Relaxed point defects in Li2GeSe3 (Cmc21)

Each is one defect in a periodic cell, named by the atoms that it adds and removes. Nearby atoms may have rearranged, and its site needn't be the most stable one. Unless it was free, the lattice is the bulk crystal's, which may come from another functional.

One Se vacancy (Ge12Li24Se35, charge -2), relaxed in r2SCAN+rVV10:
71
Lattice="-12.4078 0 0 0 0 12.8637 -6.2039 10.6723 6.4319" pbc="T T T"
Ge -12.411 0.948 1.894
Se -6.208 2.385 2.229
Se -10.485 2.119 2.519
Se -1.922 2.12 2.545
Li -8.292 1.008 3.023
Li -4.124 1.004 3.01
Ge -6.201 4.701 2.989
Li -14.428 4.581 3.065
Li -10.385 4.57 3.075
Se -8.174 1.376 5.541
Se -4.257 1.355 5.532
Se -6.197 4.686 5.46
Se -12.404 8.239 5.463
Se -14.379 4.927 5.581
Se -10.453 4.904 5.593
Se -16.625 8.418 5.699
Se -8.191 8.419 5.705
Ge -6.207 2.386 6.203
Li -14.49 9.629 6.226
Li -10.324 9.63 6.219
Ge -12.412 5.94 6.251
Li -8.255 6.026 6.365
Li -4.159 6.034 6.387
Li -2.34 2.634 6.589
Li -10.042 2.651 6.674
Ge -12.386 0.98 7.96
Se -6.194 2.448 8.654
Se -12.412 5.96 8.697
Se -14.377 9.258 8.743
Se -10.441 9.252 8.733
Se -8.173 5.786 8.875
Se -4.23 5.795 8.895
Se -6.201 9.37 8.914
Se -10.507 2.127 9.035
Se -1.888 2.14 8.956
Li -8.301 1.081 9.389
Li -4.08 1.09 9.395
Ge -12.409 8.273 9.426
Li -14.473 4.539 9.548
Ge -6.203 4.745 9.468
Li -10.343 4.545 9.551
Li -16.482 8.243 9.802
Li -8.329 8.235 9.786
Ge -6.203 10.144 11.591
Se -8.155 1.381 11.93
Se -4.245 1.384 11.939
Se -6.204 4.692 11.919
Se -12.401 8.246 11.875
Se -14.39 4.937 12.067
Se -10.427 4.936 12.067
Se -16.735 8.674 12.242
Se -8.075 8.663 12.225
Se -12.414 1.132 12.319
Ge -6.204 2.383 12.637
Ge -12.407 5.947 12.663
Li -8.24 6.226 12.698
Li -4.17 6.231 12.688
Li -14.502 9.586 12.656
Li -10.302 9.576 12.667
Li -10.225 2.507 12.863
Li -2.192 2.514 12.89
Se -12.402 5.997 15.121
Se -8.185 5.677 15.207
Se -4.223 5.681 15.199
Se -14.362 9.296 15.183
Se -10.445 9.302 15.192
Se -6.204 9.447 15.629
Ge -12.404 8.305 15.861
Li -16.465 8.111 16.014
Li -8.347 8.109 16.021
Ge -6.205 9.5 18.003

One Li vacancy (Ge12Li23Se36, charge -1), relaxed in r2SCAN+rVV10:
71
Lattice="-12.4078 0 0 0 0 12.8637 -6.2039 10.6723 6.4319" pbc="T T T"
Ge -12.372 1.109 2.005
Se -10.384 2.259 2.153
Se -6.331 2.394 2.242
Li -4.184 1.037 2.834
Se -1.851 2.194 2.849
Ge -6.251 4.687 3.024
Li -14.417 4.777 2.968
Li -8.417 1.172 3.366
Li -10.372 4.45 3.416
Se -4.315 1.326 5.376
Se -12.379 8.278 5.441
Se -6.169 4.691 5.469
Se -14.498 5.069 5.482
Se -8.204 8.316 5.726
Se -16.695 8.51 5.752
Se -8.318 1.588 5.879
Li -1.977 2.479 5.874
Se -10.653 4.648 5.928
Se -11.996 1.122 5.97
Ge -6.18 2.382 6.214
Li -8.357 5.816 6.243
Ge -12.51 5.97 6.223
Li -14.485 9.717 6.22
Li -10.31 9.585 6.273
Li -4.209 6.078 6.412
Ge -12.369 1.144 8.394
Se -1.99 2.24 8.532
Se -5.988 2.435 8.669
Se -12.604 6.073 8.678
Se -8.081 5.743 8.779
Se -10.379 9.21 8.783
Se -14.291 9.522 8.776
Se -4.157 5.759 8.903
Li -8.258 1.161 8.958
Li -10.408 4.599 9.038
Se -6.139 9.498 9.199
Ge -12.416 8.346 9.447
Se -10.57 2.092 9.47
Ge -6.143 4.711 9.453
Li -3.961 1.113 9.638
Li -14.459 4.505 9.633
Li -16.291 8.197 9.612
Li -8.376 8.054 9.792
Se -8.106 1.379 11.717
Ge -6.093 9.545 11.681
Se -10.36 5.094 11.799
Se -6.177 4.674 11.912
Se -12.46 8.299 11.896
Se -14.246 4.836 12.139
Se -4.204 1.394 12.156
Se -16.565 8.374 12.157
Li -10.384 2.513 12.307
Se -8.067 8.495 12.29
Se -12.678 1.087 12.444
Ge -6.261 2.369 12.64
Ge -12.293 5.983 12.649
Li -4.091 5.935 12.668
Li -14.501 9.732 12.671
Li -10.325 9.651 12.666
Li -8.22 6.008 12.834
Li -2.307 2.602 13.23
Se -12.239 6.023 15.113
Se -4.322 5.736 15.182
Se -14.395 9.241 15.175
Se -10.475 9.42 15.197
Se -8.281 5.653 15.332
Se -6.324 9.505 15.598
Ge -12.397 8.327 15.857
Li -8.505 8.091 16.049
Li -16.483 8.124 16.073
Ge -6.297 9.503 18.054

One Ge vacancy (Ge11Li24Se36, charge -4), loosely relaxed in r2SCAN+rVV10:
71
Lattice="-12.4078 0 0 0 0 12.8637 -6.2039 10.6723 6.4319" pbc="T T T"
Se -5.966 2.47 2.261
Li -8.179 1.143 2.371
Se -1.727 2.424 2.806
Li -14.619 4.755 3.036
Li -3.798 1.199 3.066
Se -10.442 1.908 3.093
Ge -6.187 4.746 3.137
Li -10.427 4.388 3.154
Se -8.471 1.735 4.858
Li -2.121 2.533 5.316
Se -4.326 1.2 5.546
Se -6.047 4.61 5.531
Se -12.374 8.423 5.46
Se -10.471 5.085 5.598
Se -14.426 5.185 5.599
Se -16.615 8.581 5.641
Se -8.047 8.49 5.774
Se -12.62 0.899 5.887
Li -10.595 2.496 5.874
Ge -6.387 2.141 6.157
Ge -12.429 6.092 6.241
Li -8.108 5.999 6.342
Li -14.466 9.643 6.323
Li -10.21 9.661 6.293
Li -4.215 6.19 6.411
Ge -12.481 1.091 8.287
Se -10.414 2.163 8.526
Se -1.976 2.362 8.597
Se -12.359 5.998 8.72
Se -6.219 2.339 8.844
Se -14.362 9.233 8.822
Se -10.373 9.297 8.811
Se -8.224 5.564 8.855
Se -4.251 5.661 8.883
Se -6.299 9.29 9.172
Li -4.022 1.191 9.48
Ge -6.218 4.598 9.511
Ge -12.346 8.295 9.453
Li -14.424 4.616 9.627
Li -8.37 1.176 9.714
Li -10.396 4.418 9.657
Li -8.337 7.956 9.726
Li -16.558 8.088 9.686
Ge -6.238 9.304 11.462
Se -12.403 8.237 11.908
Se -12.344 1.351 11.974
Se -4.101 1.428 12.029
Se -6.19 4.72 11.981
Se -14.363 4.819 12.135
Se -10.533 4.723 12.215
Se -8.153 1.456 12.267
Se -8.151 8.207 12.287
Se -16.616 8.428 12.263
Li -14.666 9.993 12.276
Ge -6.068 2.435 12.716
Ge -12.44 5.943 12.73
Li -10.233 9.527 12.702
Li -4.117 6.004 12.76
Li -8.318 5.824 12.882
Li -1.912 2.384 13.267
Li -10.492 2.283 13.434
Se -14.274 9.522 15.078
Se -12.44 6.094 15.176
Se -10.361 9.374 15.248
Se -4.356 5.947 15.263
Se -8.237 5.628 15.386
Se -6.278 9.503 15.553
Ge -12.378 8.435 15.844
Li -16.386 8.356 15.975
Li -8.394 8.059 16.147
Ge -6.172 9.771 18.025

One Ge vacancy (Ge11Li24Se36, charge -3, atomic moments summing to 0.6 μB), relaxed in r2SCAN+rVV10:
71
Lattice="-12.4078 0 0 0 0 12.8637 -6.2039 10.6723 6.4319" pbc="T T T"
Se -6.099 2.389 2.286
Li -8.443 1.221 2.806
Se -1.583 2.32 2.834
Se -10.785 2.211 2.939
Li -3.814 1.139 3.009
Li -10.377 4.597 3.109
Li -14.442 4.692 3.08
Ge -6.163 4.69 3.064
Se -8.173 1.458 5.378
Se -4.284 1.256 5.536
Li -2.037 2.549 5.494
Se -6.1 4.658 5.518
Se -12.43 8.418 5.483
Se -16.625 8.542 5.547
Se -10.44 5.134 5.596
Se -14.404 5.166 5.593
Li -10.518 2.494 5.652
Se -8.063 8.517 5.823
Se -12.54 0.896 5.892
Ge -6.209 2.322 6.198
Ge -12.414 6.097 6.248
Li -10.259 9.66 6.229
Li -8.154 6.058 6.349
Li -4.178 6.203 6.417
Li -14.549 9.666 6.371
Ge -12.474 1.109 8.297
Se -10.44 2.238 8.481
Se -2.011 2.354 8.54
Se -6.239 2.327 8.693
Se -12.395 6.05 8.719
Se -8.233 5.574 8.826
Se -10.398 9.325 8.767
Se -4.23 5.641 8.879
Se -14.408 9.312 8.89
Se -6.192 9.31 9.178
Ge -12.376 8.351 9.449
Li -4.016 1.181 9.498
Ge -6.226 4.632 9.46
Li -8.459 1.143 9.625
Li -10.437 4.453 9.639
Li -14.401 4.574 9.624
Li -8.299 8.02 9.632
Li -16.515 8.055 9.777
Ge -6.232 9.306 11.471
Se -12.375 1.347 11.88
Se -6.21 4.662 11.928
Se -12.363 8.225 11.905
Se -4.138 1.451 12.057
Se -14.332 4.795 12.141
Se -8.226 1.45 12.186
Se -10.5 4.744 12.174
Se -8.201 8.25 12.198
Se -16.66 8.382 12.352
Li -14.513 9.687 12.488
Ge -6.157 2.38 12.714
Ge -12.409 5.928 12.719
Li -4.117 5.94 12.72
Li -8.303 5.871 12.808
Li -10.246 9.556 12.757
Li -1.864 2.349 13.244
Li -10.576 2.333 13.342
Se -14.311 9.463 15.108
Se -4.243 5.757 15.245
Se -12.389 6.098 15.17
Se -8.147 5.697 15.327
Se -10.389 9.385 15.29
Se -6.32 9.511 15.538
Li -16.463 8.258 15.852
Ge -12.403 8.418 15.879
Li -8.415 8.089 16.209
Ge -6.184 9.756 18.005

One interstitial Se atom (Ge12Li24Se37, charge -2), loosely relaxed in r2SCAN+rVV10:
73
Lattice="-12.4078 0 0 0 0 12.8637 -6.2039 10.6723 6.4319" pbc="T T T"
Ge -12.504 1.466 2.007
Se -6.352 2.421 2.253
Se -10.457 2.508 2.449
Se -2.064 2.496 2.762
Li -8.501 1.048 2.999
Li -4.171 1.161 3.014
Ge -6.14 4.709 3.034
Li -10.313 4.822 3.189
Li -14.505 4.911 3.244
Se -16.253 7.693 5.155
Se -8.239 1.386 5.545
Se -5.97 4.603 5.486
Se -12.382 8.259 5.459
Se -4.32 1.166 5.558
Se -14.057 4.676 5.695
Se -10.269 4.975 5.684
Se -12.35 1.028 5.894
Se -8.232 8.623 5.971
Li -8.017 6.149 6.141
Ge -6.223 2.295 6.203
Li -14.65 9.359 6.212
Ge -12.252 5.973 6.285
Li -10.409 9.704 6.298
Li -2.187 2.275 6.356
Li -3.805 5.687 6.501
Li -10.2 2.591 6.555
Se -17.18 9 7.011
Ge -12.423 1.148 8.321
Se -6.18 2.355 8.67
Se -8.138 5.675 8.655
Se -12.339 6.062 8.726
Li -8.088 8.313 8.809
Se -14.375 9.26 8.782
Se -10.438 9.407 8.8
Se -2.001 2.164 8.937
Se -4.232 5.722 9.004
Se -10.504 2.207 9.081
Se -6.247 9.998 9.296
Ge -6.237 4.662 9.44
Li -8.27 1.103 9.541
Li -14.356 4.613 9.478
Li -10.323 4.716 9.546
Ge -12.368 8.376 9.487
Li -4.134 0.995 9.555
Li -16.651 8.305 9.57
Se -8.092 8.268 11.745
Se -6.433 4.639 11.9
Se -12.349 8.318 11.95
Se -8.242 1.235 12.05
Se -4.274 1.474 12.049
Se -14.333 5.022 11.961
Se -10.396 5.03 12.043
Se -16.57 8.372 12.114
Se -12.715 1.564 12.495
Li -4.249 5.925 12.478
Ge -6.229 9.287 12.644
Ge -6.32 2.351 12.661
Ge -12.386 6.013 12.67
Li -10.15 9.409 12.702
Li -14.454 9.625 12.664
Li -10.357 2.572 12.763
Li -8.332 6.122 12.964
Li -2.417 2.829 13.158
Se -4.239 5.654 15.007
Se -12.412 6.036 15.135
Se -6.292 9.42 15.076
Se -10.326 9.262 15.239
Se -14.237 9.432 15.157
Se -8.072 5.902 15.448
Li -16.461 8.188 15.584
Ge -12.344 8.326 15.875
Li -8.324 8.249 16.389
Ge -6.234 9.857 18.127

One interstitial Se atom (Ge12Li24Se37, charge -1, atomic moments summing to 0.6 μB), loosely relaxed in r2SCAN+rVV10:
73
Lattice="-12.4078 0 0 0 0 12.8637 -6.2039 10.6723 6.4319" pbc="T T T"
Ge -12.454 1.505 1.931
Se -10.35 2.41 2.243
Se -6.396 2.358 2.263
Se -1.923 2.516 2.864
Li -4.137 1.212 2.952
Ge -6.133 4.655 3.006
Li -8.468 0.983 3.074
Li -10.297 4.719 3.08
Li -14.479 4.984 3.302
Se -4.28 1.204 5.5
Se -5.963 4.633 5.458
Se -12.359 8.315 5.46
Se -8.223 1.475 5.579
Se -10.567 4.772 5.578
Se -14.464 5.108 5.807
Se -12.238 1.096 5.932
Li -8.224 5.83 6.014
Se -8.171 8.351 5.95
Li -2.142 2.524 6.105
Ge -6.158 2.33 6.198
Ge -12.392 6.017 6.25
Li -14.666 9.37 6.259
Li -10.28 9.684 6.25
Li -4.193 6.377 6.66
Li -10.114 2.589 6.785
Se -17.308 9.114 7.544
Ge -12.476 1.233 8.356
Se -8.166 5.597 8.601
Se -6.158 2.316 8.663
Se -2.058 2.307 8.748
Se -12.227 6.059 8.694
Se -14.324 9.2 8.844
Se -10.376 9.434 8.772
Li -8.152 8.173 8.883
Se -4.265 5.65 9.126
Se -10.553 2.168 9.264
Se -6.293 9.978 9.298
Li -8.273 1.022 9.452
Ge -6.292 4.59 9.47
Li -14.284 4.682 9.458
Ge -12.271 8.349 9.484
Li -4.069 1.074 9.62
Li -10.291 4.682 9.584
Li -16.459 8.099 9.837
Se -8.083 8.352 11.787
Se -6.514 4.575 11.907
Se -12.265 8.325 11.934
Se -8.184 1.14 11.966
Se -14.271 5.005 11.957
Se -4.216 1.507 12.116
Se -10.357 5.022 12.059
Li -4.278 5.841 12.326
Se -16.582 8.374 12.34
Se -12.76 1.35 12.431
Li -10.38 2.466 12.504
Li -14.378 9.669 12.559
Ge -6.321 2.291 12.675
Ge -12.338 6.021 12.672
Ge -6.246 9.373 12.729
Li -10.13 9.504 12.771
Li -8.322 6.157 12.956
Li -2.427 2.903 13.261
Se -4.211 5.462 14.897
Se -12.348 6.049 15.133
Se -14.181 9.375 15.054
Li -16.432 8.056 15.16
Se -6.372 9.518 15.156
Se -10.282 9.329 15.291
Se -8.064 5.86 15.431
Ge -12.296 8.347 15.865
Li -8.328 8.192 16.341
Se -16.511 8.153 17.743
Ge -6.105 9.487 18.345

One interstitial Li atom (Ge12Li25Se36, charge +1), loosely relaxed in r2SCAN+rVV10:
73
Lattice="-12.4078 0 0 0 0 12.8637 -6.2039 10.6723 6.4319" pbc="T T T"
Ge -12.435 1.184 2.028
Se -6.135 2.373 2.247
Se -2.016 2.267 2.46
Se -10.522 2.206 2.831
Li -8.261 0.976 2.992
Li -14.501 4.702 3.05
Ge -6.274 4.659 3.028
Li -4.088 1.051 3.146
Li -10.475 4.723 3.328
Se -8.254 8.42 5.387
Se -8.085 1.253 5.511
Se -6.329 4.678 5.467
Se -12.293 8.282 5.47
Se -4.168 1.519 5.622
Se -14.3 4.939 5.564
Se -10.349 4.999 5.772
Se -12.427 1.201 6
Li -14.447 9.668 6.045
Se -16.759 8.489 6.065
Ge -6.216 2.387 6.231
Li -10.177 2.497 6.176
Li -4.179 5.933 6.212
Ge -12.377 5.995 6.263
Li -10.237 9.584 6.405
Li -8.203 6.189 6.464
Li -2.218 2.694 6.685
Ge -12.323 1.108 8.43
Se -14.354 9.292 8.62
Se -6.266 2.428 8.683
Se -4.12 5.636 8.739
Se -12.405 6.017 8.71
Se -10.335 2.254 8.87
Se -8.016 5.898 8.947
Se -10.428 9.293 8.909
Se -1.83 2.169 9.165
Se -6.357 9.565 9.213
Li -4.136 1.044 9.347
Li -10.252 4.795 9.315
Li -16.49 8.136 9.384
Ge -6.095 4.717 9.454
Ge -12.454 8.31 9.455
Li -8.233 1.065 9.619
Li -14.378 4.659 9.612
Li -8.477 8.17 9.968
Li -10.681 2.505 11.33
Ge -6.178 9.586 11.663
Se -4.368 1.243 11.896
Se -6.063 4.696 11.904
Se -12.498 8.257 11.91
Se -10.472 4.925 11.972
Se -16.59 8.493 12.008
Se -8.312 1.587 12.148
Se -14.423 4.942 12.097
Se -12.487 1.127 12.425
Li -8.171 6.033 12.515
Se -8.094 8.544 12.467
Li -10.405 9.685 12.495
Ge -6.19 2.416 12.658
Ge -12.448 5.964 12.679
Li -2.317 2.487 12.788
Li -4.133 6.145 12.87
Li -14.534 9.614 12.904
Li -9.331 3.41 13.779
Se -10.471 9.318 15.047
Se -8.285 5.502 15.073
Se -12.421 6.01 15.122
Se -4.355 5.816 15.354
Se -14.392 9.302 15.403
Li -8.28 8.116 15.579
Se -5.948 9.507 15.608
Ge -12.354 8.31 15.887
Li -16.276 8.051 16.46
Ge -6.236 9.512 18.058

One interstitial Ge atom (Ge13Li24Se36, charge +2), loosely relaxed in r2SCAN+rVV10:
73
Lattice="-12.4078 0 0 0 0 12.8637 -6.2039 10.6723 6.4319" pbc="T T T"
Ge -12.394 1.132 1.952
Se -6.317 2.37 2.201
Se -1.896 2.184 2.671
Se -10.423 2.284 2.663
Li -4.181 1.045 2.969
Li -8.265 0.888 3.139
Li -14.475 4.669 3.102
Ge -6.299 4.661 3.064
Li -10.429 4.775 3.402
Se -8.284 8.413 5.294
Se -4.188 1.568 5.467
Se -6.429 4.692 5.492
Se -12.322 8.257 5.477
Se -8.104 1.231 5.607
Se -14.348 4.955 5.604
Se -10.363 4.974 5.833
Se -12.327 1.24 5.966
Se -16.821 8.463 6.057
Ge -6.202 2.393 6.204
Li -14.48 9.485 6.193
Li -4.243 5.924 6.287
Ge -12.402 5.969 6.289
Li -10.268 9.526 6.327
Li -10.091 2.526 6.382
Li -8.267 6.262 6.526
Li -2.196 2.629 6.608
Ge -12.302 1.114 8.403
Se -6.201 2.43 8.651
Se -12.414 5.958 8.742
Se -14.354 9.233 8.716
Se -4.124 5.652 8.806
Se -10.426 9.26 8.831
Se -10.328 2.238 8.946
Se -8.02 5.927 9.019
Se -1.839 2.131 9.09
Li -10.226 4.75 9.225
Se -6.102 9.554 9.209
Li -8.186 0.945 9.333
Li -4.111 1.039 9.48
Ge -6.102 4.705 9.467
Ge -12.411 8.248 9.457
Li -14.396 4.586 9.636
Li -16.331 8.026 9.696
Li -8.358 8.309 9.861
Li -10.534 2.301 11.407
Ge -6.131 9.626 11.674
Se -8.151 1.247 11.92
Se -6.137 4.583 11.914
Se -12.372 8.207 11.912
Se -4.197 1.254 12.007
Se -10.482 4.806 12.063
Se -14.424 4.92 12.136
Se -16.628 8.458 12.191
Li -8.191 6.136 12.347
Se -12.538 1.135 12.394
Se -8.106 8.646 12.412
Li -10.389 9.795 12.497
Ge -6.159 2.269 12.597
Ge -12.472 5.948 12.76
Li -14.429 9.527 12.823
Li -4.208 6.046 12.875
Li -2.309 2.57 13.043
Ge -8.983 3.471 13.76
Se -10.574 9.394 15.041
Se -8.29 5.677 15.15
Se -12.373 5.973 15.176
Se -14.468 9.147 15.315
Se -4.352 5.724 15.354
Li -8.292 8.36 15.447
Se -5.918 9.517 15.577
Ge -12.406 8.3 15.889
Li -16.304 7.952 16.487
Ge -6.266 9.501 18.017

One interstitial Ge atom (Ge13Li24Se36, charge +1, atomic moments summing to 0.7 μB), loosely relaxed in r2SCAN+rVV10:
73
Lattice="-12.4078 0 0 0 0 12.8637 -6.2039 10.6723 6.4319" pbc="T T T"
Ge -12.38 1.121 1.952
Se -6.181 2.355 2.219
Se -10.398 2.243 2.624
Se -1.882 2.199 2.651
Li -4.106 1.029 3.028
Li -8.201 0.918 3.091
Ge -6.278 4.669 3.053
Li -14.486 4.66 3.231
Li -10.427 4.759 3.356
Se -8.275 8.369 5.312
Se -4.19 1.556 5.514
Se -6.401 4.699 5.489
Se -12.354 8.259 5.5
Se -8.135 1.304 5.571
Se -14.347 4.941 5.725
Se -10.37 4.981 5.799
Se -12.339 1.233 5.956
Se -16.802 8.471 6.016
Ge -6.213 2.408 6.215
Li -14.482 9.492 6.162
Li -10.277 9.523 6.247
Li -4.24 5.942 6.262
Ge -12.385 5.984 6.344
Li -10.116 2.566 6.389
Li -2.19 2.608 6.635
Li -8.283 6.21 6.558
Ge -12.313 1.117 8.401
Se -14.379 9.275 8.644
Se -6.22 2.442 8.663
Se -10.404 9.32 8.72
Se -4.153 5.684 8.786
Se -12.357 6.045 8.786
Se -10.331 2.231 8.933
Se -1.837 2.146 9.113
Se -8.053 5.912 9.053
Se -6.12 9.534 9.203
Li -8.181 0.939 9.348
Li -4.129 1.016 9.422
Ge -12.403 8.383 9.44
Li -10.245 4.726 9.466
Ge -6.108 4.718 9.482
Li -14.389 4.646 9.627
Li -16.308 8.053 9.709
Li -8.395 8.335 9.825
Li -10.509 2.22 11.401
Ge -6.154 9.605 11.671
Se -12.397 8.388 11.81
Se -8.104 1.236 11.919
Se -4.171 1.246 11.949
Se -6.134 4.568 11.924
Se -10.426 4.615 12.126
Se -14.512 4.904 12.113
Li -8.255 6.084 12.197
Se -16.641 8.465 12.213
Se -12.547 1.122 12.389
Se -8.136 8.62 12.386
Li -10.426 9.784 12.546
Ge -6.111 2.249 12.616
Ge -12.527 5.973 12.77
Li -14.432 9.585 12.776
Li -4.208 6.037 12.892
Li -2.322 2.591 13.021
Ge -8.931 3.429 13.701
Se -8.252 5.671 15.123
Se -10.58 9.331 15.069
Se -12.442 5.925 15.31
Se -14.444 9.161 15.279
Se -4.312 5.73 15.381
Li -8.312 8.298 15.481
Se -5.963 9.52 15.582
Ge -12.423 8.229 15.915
Li -16.315 8.008 16.425
Ge -6.279 9.491 18.027

Se in place of one Li atom (Ge12Li23Se37, charge +1), loosely relaxed in r2SCAN+rVV10:
72
Lattice="-12.4078 0 0 0 0 12.8637 -6.2039 10.6723 6.4319" pbc="T T T"
Ge -12.394 1.082 2.004
Se -6.187 2.375 2.212
Se -1.943 2.169 2.537
Se -10.474 2.195 2.681
Li -8.281 1.039 2.913
Li -4.124 1.017 3.015
Ge -6.205 4.669 2.984
Li -14.411 4.601 3.128
Li -10.412 4.685 3.051
Se -6.292 4.613 5.444
Se -12.575 8.371 5.438
Se -7.92 1.107 5.531
Se -4.103 1.41 5.538
Se -10.453 5.337 5.517
Se -14.373 4.896 5.629
Se -8.216 8.514 5.561
Se -12.602 1.126 5.807
Se -16.741 8.444 5.827
Ge -6.051 2.371 6.248
Ge -12.515 6.098 6.242
Li -10.421 9.616 6.166
Li -4.218 5.96 6.271
Li -14.621 9.686 6.316
Se -9.536 2.842 6.369
Li -8.162 6.157 6.384
Li -2.229 2.604 6.68
Ge -12.365 1.049 8.18
Se -10.267 2.297 8.554
Se -6.122 2.409 8.669
Se -12.432 6.02 8.676
Se -10.499 9.313 8.685
Se -8.157 5.732 8.823
Se -4.238 5.748 8.792
Se -14.443 9.264 8.818
Se -1.711 2.179 9.165
Se -6.219 9.457 9.15
Li -4.014 1.062 9.445
Ge -12.433 8.313 9.425
Li -8.133 1.029 9.483
Li -14.457 4.684 9.526
Li -10.35 4.733 9.54
Ge -6.183 4.72 9.451
Li -8.484 8.127 9.606
Li -16.438 8.072 9.801
Ge -6.37 9.492 11.609
Se -4.252 1.372 11.945
Se -6.216 4.663 11.895
Se -12.387 8.236 11.869
Se -8.215 1.401 11.962
Se -10.523 4.83 12.029
Se -14.44 4.971 12.029
Se -8.315 8.382 12.126
Se -16.84 8.452 12.312
Se -12.367 1.182 12.406
Ge -6.212 2.367 12.623
Ge -12.45 5.942 12.657
Li -8.308 5.938 12.686
Li -14.547 9.357 12.672
Li -10.381 9.666 12.683
Li -4.219 6.004 12.816
Li -2.212 2.563 12.883
Li -10.16 2.558 13.059
Se -12.438 6.03 15.104
Se -8.165 5.686 15.202
Se -14.416 9.313 15.17
Se -10.478 9.328 15.178
Se -4.216 5.684 15.302
Se -6.001 9.54 15.562
Ge -12.442 8.334 15.846
Li -8.337 8.137 15.893
Li -16.31 8.042 16.207
Ge -6.224 9.589 18.034

Se in place of one Li atom (Ge12Li23Se37, charge -1), loosely relaxed in r2SCAN+rVV10:
72
Lattice="-12.4078 0 0 0 0 12.8637 -6.2039 10.6723 6.4319" pbc="T T T"
Ge -12.386 1.034 1.998
Se -10.348 2.111 2.215
Se -6.355 2.378 2.24
Li -4.178 1.134 2.838
Se -1.82 2.194 2.819
Li -10.397 4.505 2.926
Ge -6.265 4.668 3.028
Li -14.4 4.721 3.115
Li -8.366 1.054 3.349
Se -4.124 1.478 5.374
Se -10.501 5.16 5.439
Se -12.526 8.442 5.415
Se -6.29 4.646 5.473
Se -14.388 5.018 5.605
Se -8.308 8.273 5.645
Se -8.115 1.305 5.821
Se -16.776 8.473 5.87
Se -11.864 1.023 6.003
Li -1.773 2.465 6.009
Ge -6.089 2.338 6.206
Ge -12.478 6.148 6.207
Li -14.62 9.803 6.184
Li -4.239 5.98 6.299
Li -10.358 9.596 6.284
Li -8.289 5.893 6.487
Se -10.568 3.527 7.332
Ge -12.39 0.976 8.399
Li -8.334 1.169 8.625
Se -2.01 2.08 8.602
Se -12.307 6.08 8.642
Se -6.064 2.444 8.663
Se -14.366 9.468 8.713
Se -4.04 5.657 8.788
Se -10.419 9.34 8.792
Se -7.945 5.905 8.956
Se -6.205 9.443 9.21
Li -14.254 4.464 9.439
Ge -12.441 8.368 9.375
Se -10.591 1.904 9.534
Li -10.172 4.735 9.456
Ge -6.033 4.733 9.472
Li -16.355 8.093 9.484
Li -4.066 1.083 9.662
Li -8.434 8.218 9.847
Se -8.099 1.423 11.636
Ge -6.129 9.468 11.702
Se -12.414 8.286 11.842
Se -6.082 4.669 11.925
Se -14.271 4.842 11.983
Se -10.386 4.957 12.003
Se -16.614 8.209 12.02
Se -4.193 1.392 12.172
Se -8.136 8.492 12.344
Se -12.69 1.052 12.428
Li -10.361 2.393 12.448
Ge -6.257 2.364 12.632
Ge -12.361 5.984 12.614
Li -10.335 9.754 12.582
Li -8.157 6.008 12.677
Li -14.537 9.486 12.656
Li -4.035 5.882 12.81
Li -2.284 2.651 13.191
Se -12.384 6.057 15.076
Se -10.579 9.441 15.122
Se -8.214 5.691 15.196
Se -14.538 9.242 15.181
Se -4.265 5.671 15.299
Se -6.326 9.347 15.608
Ge -12.506 8.379 15.819
Li -8.585 8.094 15.963
Li -16.496 8.05 16.207
Ge -6.363 9.438 18.064

Li in place of one Se atom (Ge12Li25Se35, charge +1), relaxed in r2SCAN+rVV10:
72
Lattice="-12.4078 0 0 0 0 12.8637 -6.2039 10.6723 6.4319" pbc="T T T"
Ge -12.412 1.061 1.955
Se -6.206 2.418 2.183
Se -10.522 2.221 2.682
Se -1.89 2.235 2.664
Li -14.546 4.748 2.896
Li -10.277 4.728 2.905
Li -8.281 1.023 3.012
Li -4.126 1.016 3.001
Ge -6.195 4.692 3.009
Li -12.43 3.148 4.387
Se -6.167 4.616 5.448
Se -8.237 1.443 5.516
Se -4.183 1.382 5.518
Se -14.289 4.828 5.481
Se -10.548 4.802 5.49
Se -12.401 8.22 5.455
Se -16.647 8.519 5.92
Se -8.124 8.509 5.977
Ge -6.197 2.284 6.145
Li -8.261 5.995 6.102
Li -4.126 6.026 6.165
Ge -12.41 5.955 6.265
Li -10.367 9.644 6.258
Li -14.421 9.652 6.273
Li -9.33 3.197 7.041
Li -3.068 3.16 6.99
Ge -12.407 0.733 7.988
Se -6.19 2.241 8.623
Se -8.244 5.447 8.644
Se -4.194 5.489 8.692
Se -12.413 5.939 8.689
Se -10.549 1.907 8.795
Se -1.846 1.939 8.777
Se -14.382 9.247 8.775
Se -10.432 9.236 8.766
Ge -6.217 4.54 9.35
Ge -12.408 8.267 9.436
Li -8.3 0.924 9.457
Li -4.08 0.929 9.453
Se -6.222 9.654 9.479
Li -14.356 4.408 9.6
Li -10.487 4.381 9.619
Li -16.476 8.05 9.646
Li -8.347 8.01 9.609
Se -6.222 4.667 11.808
Se -4.227 1.383 11.949
Se -12.405 8.224 11.877
Se -8.185 1.381 11.952
Se -14.387 4.906 12.051
Se -10.437 4.896 12.07
Ge -6.202 9.739 12.111
Se -16.65 8.491 12.222
Se -8.144 8.453 12.186
Se -12.405 1.179 12.379
Ge -6.206 2.387 12.595
Ge -12.413 5.938 12.668
Li -4.193 6.038 12.744
Li -10.313 9.608 12.679
Li -14.482 9.658 12.662
Li -8.24 6.032 12.804
Li -10.183 2.539 12.987
Li -2.23 2.55 12.974
Se -12.405 5.956 15.113
Se -4.288 5.807 15.242
Se -14.375 9.212 15.174
Se -10.422 9.205 15.194
Se -8.124 5.803 15.299
Se -6.224 9.311 15.667
Ge -12.406 8.257 15.861
Li -16.382 8.129 16.23
Li -8.446 8.121 16.291
Ge -6.193 9.543 18.097
